Relaxed surfaces of Ag2SbNbO6 (C2)

Miller indices refer to the conventional cell with roughly a = 5.3 Å, b = 9.3 Å, c = 6.2 Å, beta = 95.2°. A slab's termination, or an adsorbate's site, needn't be the most stable one. Unless it was free, the lattice is the bulk crystal's, which may come from another functional.

A (001) slab (12 Ag, 6 Nb, 36 O and 6 Sb atoms), relaxed in r2SCAN:
60
Lattice="5.4177 0 0 0 9.3153 0 0 0 33.6391" pbc="T T F"
Ag 1.511 0.022 8.753
Ag 4.223 4.675 8.754
O 3.669 0.007 9.371
O 0.408 1.874 9.421
O 3.151 2.798 9.444
O 0.964 4.664 9.371
O 3.12 6.529 9.421
O 0.445 7.454 9.439
Sb 4.226 1.529 10.535
Nb 1.528 3.131 10.509
Sb 1.52 6.187 10.534
Nb 4.24 7.79 10.503
O 2.563 1.765 11.618
O 5.265 2.838 11.635
O 2.076 4.636 11.619
O 5.274 6.426 11.617
O 2.559 7.497 11.631
O 4.786 9.293 11.616
Ag 2.227 1.556 13.683
Ag 4.948 3.035 13.681
Ag 4.941 6.214 13.681
Ag 2.245 7.693 13.678
O 5.153 0.051 15.673
O 1.903 1.879 15.732
O 4.637 2.89 15.739
O 2.445 4.708 15.677
O 4.615 6.533 15.731
O 1.933 7.547 15.735
Sb 0.269 1.576 16.819
Nb 2.978 3.239 16.824
Sb 2.981 6.234 16.82
Nb 0.273 7.896 16.815
O 4.053 1.876 17.908
O 1.318 2.89 17.904
O 1.348 6.537 17.907
O 4.032 7.548 17.901
O 0.806 0.05 17.962
O 3.516 4.708 17.966
Ag 3.727 1.556 19.958
Ag 1.006 3.036 19.961
Ag 1.023 6.213 19.956
Ag 3.721 7.692 19.958
O 3.394 1.769 22.022
O 0.692 2.839 22.008
O 3.883 4.636 22.023
O 0.688 6.423 22.021
O 3.403 7.496 22.004
O 1.175 9.294 22.021
Sb 1.731 1.529 23.105
Nb 4.429 3.132 23.136
Sb 4.442 6.187 23.104
Nb 1.723 7.789 23.13
O 0.131 1.871 24.219
O 2.806 2.797 24.2
O 2.843 6.532 24.218
O 0.099 7.456 24.196
O 2.287 0.006 24.268
O 4.999 4.665 24.268
Ag 4.445 0.017 24.885
Ag 1.74 4.68 24.886

A (001) slab (6 Ag, 3 Nb, 18 O and 3 Sb atoms), relaxed in r2SCAN with the first 13 atoms held:
30
Lattice="5.3881 0 0 2.6643 4.6833 0 0 0 31.6389" pbc="T T F"
Ag 2.905 1.141 11.676
Ag 5.684 2.758 11.676
O 2.842 0.721 13.731
O 5.982 2.577 13.735
O 2.789 4.447 13.676
Nb 1.124 0.967 14.819
Sb 6.588 4.145 14.819
O 1.76 2.582 15.908
O 4.925 4.394 15.904
O 4.972 0.694 15.962
Ag 2.156 2.429 17.962
Ag 4.935 4.046 17.962
O 4.764 1.052 19.963
O 3.733 3.353 7.502
O 1.542 1.597 7.623
O 6.495 4.401 7.656
Nb 4.758 4.652 8.388
Sb 2.175 3.137 8.7
O 2.737 1.53 9.744
O 5.878 3.387 9.769
O 3.295 4.325 9.803
O 2.191 2.053 20.032
O 5.235 3.913 20.023
Nb 5.844 2.27 20.917
Sb 3.203 0.743 21.215
O 1.502 1.012 22.183
O 6.428 3.825 22.207
O 4.289 2.021 22.265
Ag 3.159 3.86 23.355
Ag 6.042 2.332 24.124

A (001) slab (6 Ag, 3 Nb, 18 O and 3 Sb atoms), relaxed in r2SCAN with the first 13 atoms held:
30
Lattice="5.3881 0 0 2.6643 4.6833 0 0 0 31.6389" pbc="T T F"
Ag 2.905 1.141 11.676
Ag 5.684 2.758 11.676
O 2.842 0.721 13.731
O 5.982 2.577 13.735
O 2.789 4.447 13.676
Nb 1.124 0.967 14.819
Sb 6.588 4.145 14.819
O 1.76 2.582 15.908
O 4.925 4.394 15.904
O 4.972 0.694 15.962
Ag 2.156 2.429 17.962
Ag 4.935 4.046 17.962
O 4.764 1.052 19.963
O 3.715 3.326 7.497
O 1.528 1.568 7.613
O 6.478 4.372 7.642
Nb 4.744 4.624 8.378
Sb 2.154 3.108 8.691
O 2.718 1.502 9.739
O 5.859 3.356 9.759
O 3.274 4.298 9.791
O 2.189 2.048 20.03
O 5.234 3.913 20.024
Nb 5.846 2.271 20.911
Sb 3.201 0.743 21.219
O 1.504 1.022 22.191
O 6.434 3.827 22.21
O 4.284 2.027 22.26
Ag 3.164 3.856 23.358
Ag 5.952 2.343 24.11
